Relaxed structures from a DFT study of perovskite SrHfO3 with 1 Hf for Sr and 1 Sr vacancy in 8 formula units; lowest arrangement found, stress-free

They can include metastable forms, forms that only their symmetry keeps from distorting, and reference structures, such as a clean host or a free molecule. Many lattices were held, and may come from another functional. Learned potentials proposed many of the starting structures, and made any amorphous part.

A crystal, started in the perovskite structure (Hf3Sr2O8), loosely relaxed in PBEsol with the lattice free:
{"group": "Pmm2", "cell": {"a": 8.059, "b": 8.086, "c": 8.103}, "sites": [["Hf", "1c", 0.5, 0, 0.4235], ["Hf", "4i", 0.2452, 0.2525, 0.2422], ["Hf", "4i", 0.2543, 0.2443, 0.7465], ["O", "2e", 0.2409, 0, 0.7874], ["O", "2e", 0.3193, 0, 0.2285], ["O", "2f", 0.231, 0.5, 0.304], ["O", "2f", 0.2608, 0.5, 0.6985], ["O", "2g", 0, 0.2224, 0.3079], ["O", "2g", 0, 0.2644, 0.6992], ["O", "2h", 0.5, 0.2518, 0.802], ["O", "2h", 0.5, 0.2881, 0.2285], ["O", "4i", 0.2246, 0.2965, 0.0001], ["O", "4i", 0.3194, 0.184, 0.4989], ["Sr", "1a", 0, 0, 0.5246], ["Sr", "1b", 0, 0.5, 0.5026], ["Sr", "1b", 0, 0.5, 0.9539], ["Sr", "1c", 0.5, 0, 0.9793], ["Sr", "1d", 0.5, 0.5, 0.4827], ["Sr", "1d", 0.5, 0.5, 0.99]]}

A crystal, started in the perovskite structure (Hf3Sr2O8), loosely relaxed in PBEsol with the lattice free:
{"group": "Pmm2", "cell": {"a": 8.022, "b": 8.106, "c": 8.082}, "sites": [["Hf", "1a", 0, 0, 0.0839], ["Hf", "4i", 0.2453, 0.2469, 0.7578], ["Hf", "4i", 0.2577, 0.2594, 0.2496], ["O", "2e", 0.1836, 0, 0.2703], ["O", "2e", 0.2741, 0, 0.7059], ["O", "2f", 0.2179, 0.5, 0.7713], ["O", "2f", 0.27, 0.5, 0.1932], ["O", "2g", 0, 0.2382, 0.6921], ["O", "2g", 0, 0.2859, 0.2719], ["O", "2h", 0.5, 0.1855, 0.2189], ["O", "2h", 0.5, 0.259, 0.788], ["O", "4i", 0.1802, 0.1838, 0.9997], ["O", "4i", 0.2881, 0.2795, 0.4962], ["Sr", "1a", 0, 0, 0.5136], ["Sr", "1b", 0, 0.5, 0.0179], ["Sr", "1b", 0, 0.5, 0.5179], ["Sr", "1c", 0.5, 0, 0.4944], ["Sr", "1c", 0.5, 0, 0.977], ["Sr", "1d", 0.5, 0.5, 0.5646]]}

A crystal, started in the perovskite structure (Hf3Sr2O8), relaxed in PBEsol with the lattice free:
{"group": "Pmm2", "cell": {"a": 8.013, "b": 8.089, "c": 8.139}, "sites": [["Hf", "1c", 0.5, 0, 0.0697], ["Hf", "4i", 0.2476, 0.2568, 0.2541], ["Hf", "4i", 0.2499, 0.2486, 0.751], ["O", "2e", 0.2127, 0, 0.7202], ["O", "2e", 0.3234, 0, 0.2651], ["O", "2f", 0.2243, 0.5, 0.1888], ["O", "2f", 0.273, 0.5, 0.7957], ["O", "2g", 0, 0.1981, 0.2132], ["O", "2g", 0, 0.2609, 0.8162], ["O", "2h", 0.5, 0.2402, 0.702], ["O", "2h", 0.5, 0.3021, 0.2784], ["O", "4i", 0.2232, 0.2581, 0.4984], ["O", "4i", 0.3203, 0.1873, 0.0009], ["Sr", "1a", 0, 0, 0.4937], ["Sr", "1a", 0, 0, 0.9787], ["Sr", "1b", 0, 0.5, 0.9857], ["Sr", "1c", 0.5, 0, 0.5147], ["Sr", "1d", 0.5, 0.5, 0.016], ["Sr", "1d", 0.5, 0.5, 0.5211]]}

A crystal, started in the perovskite structure (Hf3Sr2O8), relaxed in r2SCAN+rVV10 with the lattice free:
{"group": "Pmm2", "cell": {"a": 8.012, "b": 8.087, "c": 8.15}, "sites": [["Hf", "1c", 0.5, 0, 0.0694], ["Hf", "4i", 0.2474, 0.257, 0.2547], ["Hf", "4i", 0.2498, 0.2488, 0.7508], ["O", "2e", 0.2154, 0, 0.7187], ["O", "2e", 0.3219, 0, 0.2651], ["O", "2f", 0.2249, 0.5, 0.1895], ["O", "2f", 0.2722, 0.5, 0.7962], ["O", "2g", 0, 0.1991, 0.2131], ["O", "2g", 0, 0.2599, 0.815], ["O", "2h", 0.5, 0.2411, 0.703], ["O", "2h", 0.5, 0.3001, 0.2782], ["O", "4i", 0.2231, 0.2601, 0.4985], ["O", "4i", 0.3195, 0.1874, 0.001], ["Sr", "1a", 0, 0, 0.4934], ["Sr", "1a", 0, 0, 0.9796], ["Sr", "1b", 0, 0.5, 0.9862], ["Sr", "1c", 0.5, 0, 0.5151], ["Sr", "1d", 0.5, 0.5, 0.015], ["Sr", "1d", 0.5, 0.5, 0.5202]]}

A crystal, started in the perovskite structure (Hf3Sr2O8), relaxed in LDA with the lattice free:
{"group": "Pmm2", "cell": {"a": 7.951, "b": 8.025, "c": 8.071}, "sites": [["Hf", "1c", 0.5, 0, 0.0692], ["Hf", "4i", 0.2475, 0.2566, 0.2536], ["Hf", "4i", 0.2496, 0.2487, 0.7512], ["O", "2e", 0.2103, 0, 0.721], ["O", "2e", 0.3238, 0, 0.2652], ["O", "2f", 0.2244, 0.5, 0.1877], ["O", "2f", 0.274, 0.5, 0.7964], ["O", "2g", 0, 0.197, 0.2124], ["O", "2g", 0, 0.2618, 0.8178], ["O", "2h", 0.5, 0.2394, 0.7012], ["O", "2h", 0.5, 0.303, 0.2788], ["O", "4i", 0.2227, 0.2571, 0.4985], ["O", "4i", 0.3207, 0.1873, 0.0008], ["Sr", "1a", 0, 0, 0.4926], ["Sr", "1a", 0, 0, 0.9776], ["Sr", "1b", 0, 0.5, 0.9864], ["Sr", "1c", 0.5, 0, 0.5145], ["Sr", "1d", 0.5, 0.5, 0.0167], ["Sr", "1d", 0.5, 0.5, 0.5217]]}
